Relaxed structures from a DFT study of the aqueous cleavage of the Si-C bond of Si(OSiH3)3-CH3 (a cluster model of a low-k organosilicate) by water; 3 further explicit waters

They can include metastable forms and fragments. Learned potentials proposed many of the starting structures.

The reactants' complex (1 C, 20 H, 7 O and 4 Si atoms, singlet), relaxed in B3LYP-D4 in a continuum of water:
32
pbc="F F F"
Si -0.355 2.992 0.383
O -0.157 1.545 -0.402
Si -1.019 0.219 -0.835
O -1.462 -0.557 0.55
Si -2.82 -0.949 1.418
O 0.024 -0.737 -1.632
Si 0.295 -2.198 -2.343
C -2.494 0.66 -1.84
O 2.738 1.005 -0.419
O 2.819 -1.747 -0.047
O 2.184 1.205 2.294
O 0.985 -1.276 1.948
H 0.95 3.684 0.374
H -0.806 2.75 1.773
H -1.369 3.803 -0.332
H -3.529 0.289 1.819
H -2.373 -1.694 2.614
H -3.716 -1.791 0.591
H 0.269 -3.273 -1.324
H -0.767 -2.455 -3.348
H 1.611 -2.153 -3.014
H -2.192 1.186 -2.759
H -3.17 1.32 -1.272
H -3.055 -0.245 -2.126
H 2.823 0.022 -0.386
H 1.802 1.158 -0.643
H 2.153 -1.681 0.684
H 3.638 -2.031 0.386
H 2.98 1.195 2.846
H 2.511 1.222 1.363
H 1.363 -0.391 2.17
H 0.138 -1.078 1.507

The products' complex (1 C, 20 H, 7 O and 4 Si atoms, singlet), relaxed in B3LYP-D4 in a continuum of water:
32
pbc="F F F"
Si -0.461 -1 3.511
O -0.04 -1.431 1.98
Si 0.039 -1.206 0.381
O -1.207 -0.349 -0.171
Si -2.508 0.63 -0.351
O 1.398 -0.349 0.034
Si 2.956 -0.155 0.575
C 0.197 2.447 1.721
O 0.091 -2.672 -0.305
O -0.834 -0.146 -3.587
O -0.167 -2.705 -2.952
O 0.847 1.449 -2.116
H 0.632 -0.21 4.121
H -1.706 -0.197 3.483
H -0.679 -2.24 4.291
H -3.492 -0.043 -1.231
H -2.087 1.911 -0.963
H -3.122 0.889 0.972
H 3.436 1.149 0.069
H 3.802 -1.25 0.046
H 2.977 -0.175 2.056
H 0.203 3.49 2.069
H -0.756 1.977 2.002
H 1.025 1.899 2.19
H 0.377 2.216 -1.756
H -0.003 -2.72 -1.3
H 0.311 2.421 0.628
H -0.69 0.064 -4.522
H -0.91 -3.264 -3.226
H -0.422 -1.783 -3.221
H 1.027 0.885 -1.338
H -0.235 0.466 -3.09

An intermediate (1 C, 20 H, 7 O and 4 Si atoms, singlet), relaxed in B3LYP-D4 in a continuum of water:
32
pbc="F F F"
Si 2.602 1.829 -1.505
O 1.526 0.615 -1.235
Si 0.699 0.134 0.15
O 1.516 1.413 1.094
Si 2.466 1.66 2.383
O -0.325 -0.93 -0.853
Si -0.448 -1.004 -2.482
C 1.343 -1.264 1.221
O -3.002 0.942 -0.371
O -4.062 -1.38 -0.117
O -0.786 0.949 0.575
O -1.816 -2.73 0.462
H 2.985 1.73 -2.937
H 3.835 1.694 -0.691
H 2.01 3.17 -1.279
H 2.782 3.111 2.488
H 1.806 1.244 3.653
H 3.756 0.921 2.292
H 0.78 -1.52 -3.14
H -1.551 -1.954 -2.791
H -0.8 0.304 -3.097
H 1.134 -2.261 0.811
H 2.432 -1.169 1.364
H 0.883 -1.204 2.223
H -3.448 0.021 -0.285
H -2.979 1.172 -1.315
H -3.294 -1.948 0.17
H -4.7 -1.407 0.614
H -1.916 0.915 0.057
H -0.653 1.727 1.138
H -1.562 -2.7 1.396
H -1.212 -2.08 0.008

An intermediate (1 C, 20 H, 7 O and 4 Si atoms, singlet), relaxed in B3LYP-D4 in a continuum of water:
32
pbc="F F F"
Si -0.989 -2.953 -0.342
O -1.139 -1.323 -0.419
Si 0.143 -0.1 -0.56
O 1.221 -1.31 -1.01
Si 2.86 -1.312 -1.156
O 1.474 1.033 -0.359
Si 1.995 2.518 -0.741
C -0.776 0.93 -1.825
O -0.158 0.189 1.172
O 0.907 2.001 2.716
O -2.233 -0.607 2.477
O -3.616 -0.405 0.148
H -0.582 -3.56 -1.635
H -2.332 -3.493 0.001
H -0.041 -3.399 0.712
H 3.343 -0.338 -2.166
H 3.544 -1.06 0.136
H 3.231 -2.674 -1.618
H 1.026 3.574 -0.335
H 2.232 2.668 -2.203
H 3.281 2.78 -0.04
H -0.091 1.274 -2.617
H -1.614 0.398 -2.294
H -1.179 1.835 -1.337
H -2.751 -0.753 -0.193
H -0.97 -0.163 1.685
H 1.876 1.989 2.773
H 0.683 2.914 2.476
H -2.922 -0.522 1.77
H 0.312 0.913 1.694
H -4.269 -1.088 -0.068
H -2.469 0.043 3.156

A reactant or product on its own (10 H, 4 O and 4 Si atoms, singlet), relaxed in B3LYP-D4 in a continuum of water:
18
pbc="F F F"
O -2.136 1.673 -0.412
Si -0.853 0.694 -0.181
O -0.679 -0.334 -1.424
Si -0.4 -1.881 -1.924
O -1.164 -0.119 1.18
Si -0.639 -0.753 2.608
O 0.509 1.562 -0.025
Si 2.131 1.66 -0.311
H -2.162 2.243 -1.194
H -0.12 -2.741 -0.749
H 0.766 -1.879 -2.837
H -1.598 -2.378 -2.639
H -0.802 -2.225 2.562
H 0.788 -0.408 2.813
H -1.459 -0.191 3.706
H 2.403 2.894 -1.083
H 2.575 0.473 -1.08
H 2.839 1.712 0.989
